Relaxed surfaces of SrNd2Os3Si9 (Cm)

Miller indices refer to the conventional cell with roughly a = 18.1 Å, b = 6.0 Å, c = 5.8 Å, beta = 121.2°. A slab's termination, or an adsorbate's site, needn't be the most stable one. Unless it was free, the lattice is the bulk crystal's, which may come from another functional.

A (100) slab (4 Nd, 6 Os, 18 Si and 2 Sr atoms), relaxed in r2SCAN with the first 10 atoms held:
30
Lattice="5.8145 0 0 0 6.0268 0 0 0 29.6073" pbc="T T F"
Os 2.483 0 12.903
Si 4.177 1.478 13.672
Sr 1.212 3.013 13.681
Si 4.177 4.548 13.672
Si 0.471 0 14.115
Os 4.057 3.013 15.492
Si 5.721 1.504 16.239
Si 5.721 4.523 16.239
Nd 2.69 0 16.282
Si 2.053 3.013 16.703
Os 5.193 0 7.841
Si 1.043 1.337 8.67
Nd 3.992 3.013 8.716
Si 1.043 4.69 8.67
Si 3.155 0 8.86
Os 0.909 3.013 10.288
Si 2.595 1.477 11.045
Si 2.595 4.55 11.045
Nd 5.356 0 11.152
Si 4.758 3.013 11.59
Os 5.598 0 18.069
Si 1.404 1.568 18.791
Nd 4.248 3.013 18.755
Si 1.404 4.459 18.791
Si 3.669 0 19.379
Os 1.332 3.013 20.665
Si 3.107 1.562 21.281
Si 3.107 4.465 21.281
Sr 0.151 0 21.603
Si 5.05 3.013 21.69

A (100) slab (4 Nd, 6 Os, 18 Si and 2 Sr atoms), relaxed in r2SCAN with the first 10 atoms held:
30
Lattice="5.8145 0 0 0 6.0268 0 0 0 29.6246" pbc="T T F"
Os 5.58 0 12.914
Si 1.438 1.529 13.64
Si 1.438 4.498 13.64
Nd 4.262 3.013 13.737
Si 3.576 0 14.132
Os 1.346 3.013 15.492
Sr 0.074 0 16.271
Si 3.04 1.535 16.262
Si 3.04 4.492 16.262
Si 5.148 3.013 16.705
Os 2.592 0 7.876
Sr 1.363 3.013 8.391
Si 4.239 1.334 8.74
Si 4.239 4.693 8.74
Si 0.525 0 8.874
Os 4.088 3.013 10.343
Si 5.789 1.531 11.119
Si 5.789 4.496 11.119
Nd 2.678 0 11.172
Si 2.058 3.013 11.517
Os 2.947 0 18.098
Si 4.555 1.587 18.816
Nd 1.531 3.013 18.781
Si 4.555 4.44 18.816
Si 0.952 0 19.322
Os 4.45 3.013 20.726
Nd 3.195 0 21.317
Si 0.39 1.481 21.316
Si 0.39 4.546 21.316
Si 2.348 3.013 21.749

A (62-1) slab (10 Nd, 15 Os, 45 Si and 5 Sr atoms), relaxed in r2SCAN with the first 15 atoms held:
75
Lattice="10.8259 0 0 5.0359 11.7488 0 0 0 24.1198" pbc="T T F"
Os 10.231 2.559 12.05
Nd 7.086 3.903 12.047
Si 10.102 4.935 12.021
Sr 5.339 0.033 12.063
Si 8.424 1.036 12.065
Si 1.563 1.638 12.052
Si 3.855 3.025 12.059
Si 3.229 5.561 12.054
Os 11.897 6.489 12.058
Si 5.527 6.907 12.069
Nd 8.771 7.835 12.064
Si 11.77 8.862 12.099
Si 4.901 9.497 12.068
Os 13.575 10.42 12.071
Si 7.194 10.78 12.053
Sr 6.936 3.981 7.633
Si 3.682 2.985 7.845
Si 10.142 4.96 7.827
Si 11.752 8.861 7.777
Os 13.578 10.387 7.847
Si 7.113 10.876 7.822
Si 8.461 0.987 7.857
Si 1.551 1.636 7.875
Os 10.206 2.588 7.869
Si 3.271 5.518 7.869
Os 11.914 6.498 7.862
Si 5.444 6.998 7.854
Si 4.967 9.5 7.875
Nd 5.338 0.006 8.017
Nd 8.71 7.864 8.015
Si 6.999 1.677 9.918
Os 4.805 2.568 9.914
Si 9.269 2.98 9.935
Si 8.636 5.533 9.935
Os 6.484 6.499 9.937
Si 10.935 6.842 9.923
Sr 14.069 7.882 9.945
Os 8.17 10.398 9.929
Si 12.656 10.846 9.918
Nd 10.8 0.002 9.971
Si 2.966 1.037 9.964
Nd 12.473 3.928 9.979
Si 4.661 4.951 9.994
Si 6.338 8.88 9.995
Si 10.346 9.463 9.965
Si 4.657 4.971 14.12
Nd 14.157 7.853 14.131
Si 6.351 8.864 14.123
Nd 10.793 0.004 14.155
Si 2.96 1.039 14.168
Si 6.981 1.661 14.157
Os 4.801 2.585 14.192
Si 9.272 2.923 14.195
Sr 12.39 3.953 14.171
Si 8.685 5.585 14.181
Os 6.499 6.484 14.187
Si 10.965 6.943 14.189
Si 10.323 9.434 14.199
Os 8.166 10.402 14.196
Si 12.632 10.808 14.197
Nd 5.373 0.02 16.1
Nd 7.017 3.952 16.102
Si 1.575 1.61 16.248
Si 3.253 5.596 16.224
Os 13.618 10.428 16.239
Si 8.402 1.039 16.3
Os 10.207 2.551 16.274
Si 3.751 3.029 16.282
Si 10.098 4.905 16.318
Os 11.875 6.497 16.267
Si 5.384 6.929 16.266
Si 11.852 8.868 16.275
Si 4.961 9.455 16.264
Si 7.098 10.898 16.277
Sr 8.611 7.898 16.496

A (110) slab (4 Nd, 6 Os, 18 Si and 2 Sr atoms), relaxed in r2SCAN with the first 12 atoms held:
30
Lattice="5.8145 0 0 1.1372 8.2989 0 0 0 26.452" pbc="T T F"
Si 5.148 0.727 11.203
Si 1.438 4.121 11.473
Nd 2.69 7.007 11.99
Si 3.04 1.676 12.42
Os 5.58 5.353 12.634
Si 3.576 4.218 13.077
Si 5.721 7.593 13.375
Sr 5.889 2.225 13.853
Si 1.438 5.231 14.323
Os 2.92 0.537 14.511
Si 2.053 7.709 14.95
Si 3.04 2.791 15.28
Sr 0.171 0.07 8.179
Si 5.873 5.307 8.169
Si 1.289 3.36 8.878
Os 4.175 6.666 8.918
Si 2.212 5.541 9.237
Si 3.076 0.525 9.806
Nd 4.251 3.526 10.229
Os 1.349 1.859 10.697
Si 5.713 6.593 10.651
Nd 4.322 5.714 15.623
Si 4.509 0.464 16.27
Os 1.339 4.014 16.397
Si 5.1 2.987 16.87
Si 1.445 6.241 17.199
Nd 1.544 0.742 17.502
Si 3.128 3.932 17.953
Os 5.559 7.488 18.156
Si 3.679 6.215 18.51

A (310) slab (6 Nd, 9 Os, 27 Si and 3 Sr atoms), relaxed in r2SCAN with the first 15 atoms held:
45
Lattice="5.8145 0 0 1.1372 11.8961 0 0 0 26.2795" pbc="T T F"
Nd 1.553 0.625 11.695
Sr 5.889 4.605 11.677
Nd 4.262 8.543 11.71
Si 4.584 1.796 12.64
Si 1.438 9.733 12.602
Si 3.04 5.778 12.668
Os 1.346 7.401 13.045
Os 5.58 11.367 13.044
Os 2.92 3.428 13.054
Si 0.915 2.642 13.973
Si 5.148 6.614 13.966
Si 3.576 10.576 13.97
Si 0.301 0.161 14.59
Si 4.584 4.09 14.602
Si 3.04 8.025 14.59
Sr 0.125 0.05 7.774
Nd 4.287 4.027 8.096
Nd 2.784 7.927 8.104
Si 1.363 5.124 8.511
Si 5.662 9.078 8.661
Si 2.993 1.192 8.82
Os 1.328 2.841 9.106
Os 5.585 6.776 9.107
Os 4.072 10.737 9.129
Si 5.191 2.01 10.081
Si 3.637 6.014 10.149
Si 2.078 10.019 10.089
Si 3.004 3.405 10.688
Si 1.395 7.489 10.686
Si 5.711 11.411 10.683
Nd 3.121 1.223 15.523
Nd 1.557 5.195 15.51
Sr 5.883 9.194 15.547
Si 0.283 2.408 16.497
Si 4.538 6.352 16.508
Si 2.997 10.354 16.564
Os 0.143 0.084 16.965
Os 4.393 4.008 16.955
Os 2.847 7.981 16.958
Si 2.358 3.222 17.898
Si 0.813 7.139 17.889
Si 5.045 11.201 17.913
Si 1.894 0.761 18.377
Si 6.151 4.691 18.355
Si 4.554 8.686 18.385

A (31-1) slab (6 Nd, 9 Os, 27 Si and 3 Sr atoms), relaxed in r2SCAN with the first 15 atoms held:
45
Lattice="8.3744 0 0 -1.379 8.2622 0 0 0 26.2832" pbc="T T F"
Si 6.278 0.826 11.694
Si 3.06 3.551 11.676
Si -0.257 6.348 11.687
Si 3.702 1.085 12.322
Si 0.475 3.843 12.296
Si 5.59 6.589 12.302
Os 7.458 2.195 13.216
Os 4.193 4.945 13.231
Os 0.931 7.706 13.245
Si 0.068 0.09 13.648
Si 5.196 2.825 13.605
Si 1.952 5.597 13.682
Nd 2.168 2.562 14.576
Sr 7.244 5.258 14.607
Nd 4.049 8.054 14.561
Si 1.905 2.31 7.905
Si 7.089 5.014 7.91
Si 3.837 7.824 7.899
Si 7.806 2.623 8.373
Si 4.621 5.367 8.38
Si 1.28 8.189 8.381
Os 6.398 0.97 9.338
Os 3.159 3.717 9.308
Os -0.104 6.478 9.313
Si 0.877 4.323 9.732
Si 4.126 1.589 9.756
Si 6.011 7.098 9.767
Sr 2.903 6.73 10.736
Nd 1.09 1.278 10.753
Nd 6.217 4.035 10.761
Si 7.44 2.096 15.58
Si 4.08 4.887 15.604
Si 0.886 7.634 15.593
Si 4.754 2.374 16.168
Si 1.559 5.064 16.193
Si 6.619 7.824 16.16
Os 3.414 0.735 17.138
Os 0.163 3.468 17.166
Os 5.261 6.213 17.174
Si 1.167 1.368 17.551
Si 3.053 6.935 17.576
Si 6.353 4.163 17.663
Nd 6.435 1.009 18.166
Nd -0.058 6.544 18.171
Sr 3.189 3.75 18.516
